Relaxed point defects in WMgN2 (R3m)

Each is one defect in a periodic cell, named by the atoms that it adds and removes. Nearby atoms may have rearranged, and its site needn't be the most stable one. Unless it was free, the lattice is the bulk crystal's, which may come from another functional.

One interstitial H atom (HMg20N40W20, charge +1), loosely relaxed in r2SCAN:
81
Lattice="7.2608 4.192 -5.3555 -7.2608 4.192 -5.3555 0 10.0609 0" pbc="T T T"
W -0.008 13.422 -10.695
N -1.456 7.545 -9.392
N 1.453 7.537 -9.394
N -0.008 10.066 -9.395
N -1.453 12.576 -9.391
N 1.452 12.582 -9.391
N 0.002 15.094 -9.393
Mg -2.902 6.708 -8.087
Mg 0.003 6.703 -8.07
Mg 2.904 6.702 -8.07
Mg -1.455 9.228 -8.072
Mg 1.453 9.223 -8.071
Mg -2.906 11.736 -8.083
Mg -0.005 11.741 -8.071
Mg 2.911 11.741 -8.072
Mg -1.449 14.256 -8.083
Mg 1.453 14.256 -8.076
N -4.326 5.884 -6.663
N 0.004 8.385 -6.65
N 2.908 8.385 -6.651
N 1.456 10.902 -6.651
N -2.894 13.412 -6.65
N 0.005 13.417 -6.651
N 2.905 13.417 -6.651
N -1.446 5.873 -6.649
N 1.456 5.87 -6.649
N 4.358 5.872 -6.649
N -2.897 8.385 -6.649
N -4.352 10.897 -6.649
N -1.448 10.9 -6.649
N 4.359 10.899 -6.649
H -5.812 5.029 -5.509
W -1.444 4.193 -5.34
W 1.451 4.194 -5.34
W 4.343 4.192 -5.34
W -2.895 6.714 -5.341
W 0.001 6.709 -5.339
W 2.9 6.709 -5.339
W 5.793 6.715 -5.342
W -5.811 6.761 -5.34
W -4.353 9.228 -5.34
W -1.452 9.224 -5.339
W 1.45 9.223 -5.34
W 4.352 9.223 -5.34
W -5.81 11.727 -5.344
W -2.901 11.733 -5.34
W -0.001 11.739 -5.339
W 2.901 11.74 -5.34
W 5.8 11.732 -5.34
W -4.312 14.224 -5.341
W 7.213 14.227 -5.341
N -2.899 3.352 -4.035
N 0.001 3.357 -4.036
N 2.903 3.356 -4.035
N -4.349 5.873 -4.039
N -1.453 5.871 -4.037
N 1.452 5.868 -4.034
N 4.357 5.871 -4.037
N -2.902 8.384 -4.036
N -0.001 8.385 -4.036
N 2.905 8.385 -4.037
N -4.357 10.901 -4.037
N -1.453 10.899 -4.036
N 1.452 10.901 -4.036
N 4.357 10.899 -4.036
Mg -1.452 2.516 -2.731
Mg 1.453 2.515 -2.74
Mg -2.899 5.035 -2.716
Mg -0.002 5.032 -2.729
Mg 2.908 5.031 -2.729
Mg -1.449 7.544 -2.727
Mg 1.453 7.539 -2.737
Mg -2.906 10.063 -2.727
Mg 0.002 10.06 -2.742
Mg 2.904 10.06 -2.741
N -0.024 1.694 -1.308
N -1.452 4.193 -1.293
N 1.455 4.2 -1.292
N 0.003 6.706 -1.294
N -1.456 9.22 -1.293
N 1.457 9.191 -1.31

One interstitial H atom (HMg20N40W20, charge -1), loosely relaxed in r2SCAN:
81
Lattice="7.2608 4.192 -5.3555 -7.2608 4.192 -5.3555 0 10.0609 0" pbc="T T T"
W 0.018 8.391 -10.672
W -0.002 13.412 -10.702
N -1.44 7.545 -9.382
N 1.472 7.538 -9.382
N 0.014 10.074 -9.387
N -1.439 12.566 -9.383
N 1.472 12.579 -9.406
N 0.009 15.084 -9.393
Mg -2.903 6.706 -8.117
Mg 0.008 6.702 -8.089
Mg 2.911 6.695 -8.086
Mg -1.447 9.225 -8.115
Mg 1.468 9.227 -8.086
Mg -2.904 11.736 -8.089
Mg 0.018 11.741 -8.087
Mg 2.939 11.755 -8.108
Mg -1.446 14.249 -8.085
Mg 1.464 14.247 -8.076
N -2.9 8.384 -6.758
N -4.363 5.857 -6.677
N -1.441 5.855 -6.676
N 1.454 5.863 -6.654
N 4.361 5.86 -6.66
N 0.018 8.381 -6.679
N 2.912 8.379 -6.653
N -4.359 10.91 -6.678
N -1.443 10.911 -6.679
N 1.467 10.902 -6.66
N -2.904 13.41 -6.662
N 0.004 13.416 -6.653
N 4.359 10.839 -6.594
N 2.857 13.44 -6.598
W -5.806 6.709 -5.354
W -2.907 6.71 -5.407
W -0.007 6.707 -5.354
W -4.357 9.218 -5.407
W -1.459 9.219 -5.408
W -2.906 11.734 -5.356
W -4.353 4.19 -5.346
W -1.461 4.187 -5.347
W 1.433 4.196 -5.319
W 4.353 4.19 -5.337
W 2.898 6.702 -5.344
W 5.811 6.704 -5.343
W 1.448 9.221 -5.347
W 4.354 9.201 -5.314
W -5.813 11.735 -5.348
W -0.001 11.736 -5.348
W 2.901 11.736 -5.335
W 5.809 11.735 -5.335
N -2.906 8.383 -4.275
N -4.342 5.88 -4.051
N -1.468 5.879 -4.05
N -0.02 8.386 -4.053
N -4.35 10.883 -4.052
N -1.459 10.882 -4.053
N -2.905 3.349 -4.042
N -0.02 3.347 -4.028
N 2.892 3.353 -4.027
N 1.438 5.88 -4.032
N 4.356 5.875 -4.044
N 2.889 8.374 -4.029
N 1.441 10.891 -4.038
N 4.356 10.887 -4.019
Mg 2.901 5.032 -2.759
Mg -1.48 7.56 -2.754
Mg -2.902 10.027 -2.753
Mg -1.458 2.503 -2.731
Mg 1.444 2.51 -2.733
Mg -2.905 5.034 -2.717
Mg -0.015 5.034 -2.732
Mg 1.436 7.548 -2.732
Mg -0.01 10.054 -2.72
Mg 2.897 10.056 -2.729
H -2.898 8.383 -2.28
N 0.004 1.672 -1.3
N -1.453 4.188 -1.297
N 1.439 4.19 -1.325
N -0.008 6.709 -1.304
N 1.455 9.222 -1.299
N -1.397 9.25 -1.24

One interstitial H atom (HMg38N76W38, atomic moments summing to 0.9 μB), loosely relaxed in r2SCAN:
153
Lattice="-10.1651 -7.5456 0 -11.6173 5.0304 0 -2.9043 -6.7072 -10.7109" pbc="T T T"
W -17.425 -11.736 -10.707
W -14.533 -11.728 -10.71
W -11.637 -11.64 -10.71
W -18.868 -9.225 -10.707
W -15.974 -9.22 -10.707
W -13.069 -9.212 -10.707
W -10.162 -9.214 -10.707
W -7.261 -9.223 -10.708
W -20.326 -6.705 -10.71
W -17.426 -6.707 -10.707
W -14.523 -6.708 -10.707
W -11.616 -6.706 -10.707
W -8.71 -6.707 -10.707
W -5.812 -6.707 -10.707
W -2.935 -6.726 -10.71
W -15.976 -4.195 -10.707
W -10.157 -4.196 -10.708
N -13.091 -12.572 -9.397
N -20.31 -10.073 -9.382
N -17.423 -10.06 -9.402
N -14.525 -10.059 -9.4
N -8.712 -10.062 -9.403
N -11.618 -10.036 -9.379
N -21.773 -7.542 -9.392
N -18.879 -7.544 -9.404
N -15.976 -7.546 -9.4
N -13.071 -7.543 -9.4
N -10.163 -7.543 -9.402
N -7.26 -7.547 -9.401
N -17.427 -5.031 -9.402
N -14.523 -5.033 -9.402
N -11.618 -5.034 -9.401
N -8.71 -5.033 -9.402
N -5.81 -5.028 -9.402
N -15.975 -2.515 -9.401
N -13.077 -2.54 -9.394
Mg -15.975 -10.897 -8.089
Mg -13.073 -10.894 -8.082
Mg -10.162 -10.899 -8.086
Mg -20.328 -8.381 -8.086
Mg -17.427 -8.384 -8.09
Mg -14.522 -8.383 -8.089
Mg -11.617 -8.375 -8.084
Mg -8.714 -8.384 -8.09
Mg -18.878 -5.87 -8.09
Mg -15.975 -5.871 -8.09
Mg -13.07 -5.87 -8.089
Mg -10.164 -5.867 -8.091
Mg -7.262 -5.869 -8.09
Mg -4.361 -5.864 -8.084
Mg -17.43 -3.357 -8.089
Mg -14.521 -3.361 -8.084
Mg -11.615 -3.36 -8.083
Mg -8.706 -3.357 -8.085
Mg -13.064 -0.836 -8.093
N -15.974 -9.222 -6.663
N -13.07 -9.221 -6.659
N -10.164 -9.222 -6.661
N -23.235 -6.706 -6.661
N -20.329 -6.706 -6.661
N -17.427 -6.707 -6.664
N -14.521 -6.708 -6.663
N -11.618 -6.707 -6.662
N -8.714 -6.707 -6.665
N -5.808 -6.706 -6.667
N -18.88 -4.193 -6.665
N -15.974 -4.192 -6.666
N -13.069 -4.196 -6.662
N -10.166 -4.194 -6.662
N -7.26 -4.191 -6.665
N -4.358 -4.189 -6.661
N -14.521 -1.677 -6.664
N -11.617 -1.678 -6.663
N -8.713 -1.675 -6.662
W -14.521 -8.384 -5.35
W -11.615 -8.383 -5.351
W -8.712 -8.383 -5.352
W -21.782 -5.869 -5.351
W -18.876 -5.868 -5.352
W -15.973 -5.868 -5.353
W -13.069 -5.869 -5.351
W -10.163 -5.868 -5.352
W -7.261 -5.869 -5.355
W -17.425 -3.353 -5.355
W -14.52 -3.353 -5.352
W -11.616 -3.353 -5.351
W -8.712 -3.352 -5.353
W -5.808 -3.351 -5.352
W -15.972 -0.838 -5.353
W -13.068 -0.837 -5.352
W -10.164 -0.837 -5.352
W -7.259 -0.837 -5.352
W -2.904 -3.352 -5.349
N -17.424 -1.677 -4.052
N -13.067 -9.221 -4.042
N -10.166 -9.224 -4.046
N -17.426 -6.708 -4.046
N -14.522 -6.706 -4.045
N -11.618 -6.707 -4.046
N -8.712 -6.707 -4.046
N -18.877 -4.192 -4.047
N -15.974 -4.192 -4.05
N -13.071 -4.192 -4.046
N -10.164 -4.192 -4.046
N -7.26 -4.191 -4.05
N -4.357 -4.192 -4.044
N -14.521 -1.676 -4.047
N -11.618 -1.677 -4.045
N -8.712 -1.676 -4.048
N -5.807 -1.676 -4.044
N -13.069 0.837 -4.044
N -10.165 0.838 -4.045
Mg -13.072 -7.542 -2.74
Mg -10.163 -7.545 -2.749
Mg -20.33 -5.035 -2.744
Mg -17.424 -5.033 -2.741
Mg -14.524 -5.028 -2.739
Mg -11.619 -5.028 -2.742
Mg -8.708 -5.031 -2.742
Mg -5.81 -5.031 -2.743
Mg -18.877 -2.511 -2.744
Mg -15.972 -2.515 -2.743
Mg -13.07 -2.514 -2.739
Mg -10.167 -2.512 -2.741
Mg -7.26 -2.513 -2.742
Mg -4.356 -2.515 -2.738
Mg -14.521 -0.001 -2.738
Mg -11.618 -0.002 -2.738
Mg -8.713 -0.003 -2.738
Mg -5.809 0.001 -2.739
Mg -13.068 2.511 -2.739
N -15.971 -5.872 -1.307
N -13.074 -5.866 -1.306
N -10.2 -5.859 -1.324
N -7.242 -5.859 -1.33
N -20.34 -3.389 -1.326
N -17.406 -3.366 -1.328
N -14.519 -3.353 -1.307
N -5.806 -3.354 -1.306
N -11.623 -3.349 -1.308
N -8.714 -3.327 -1.328
N -15.974 -0.837 -1.306
N -13.071 -0.838 -1.307
N -10.167 -0.835 -1.306
N -7.258 -0.836 -1.306
N -4.356 -0.839 -1.307
N -1.456 -0.84 -1.306
N -14.522 1.676 -1.306
N -11.619 1.671 -1.306
N -8.713 1.67 -1.308
H -20.29 -1.657 -0.072
W -18.811 -2.58 0.001
W -10.166 2.502 0.001
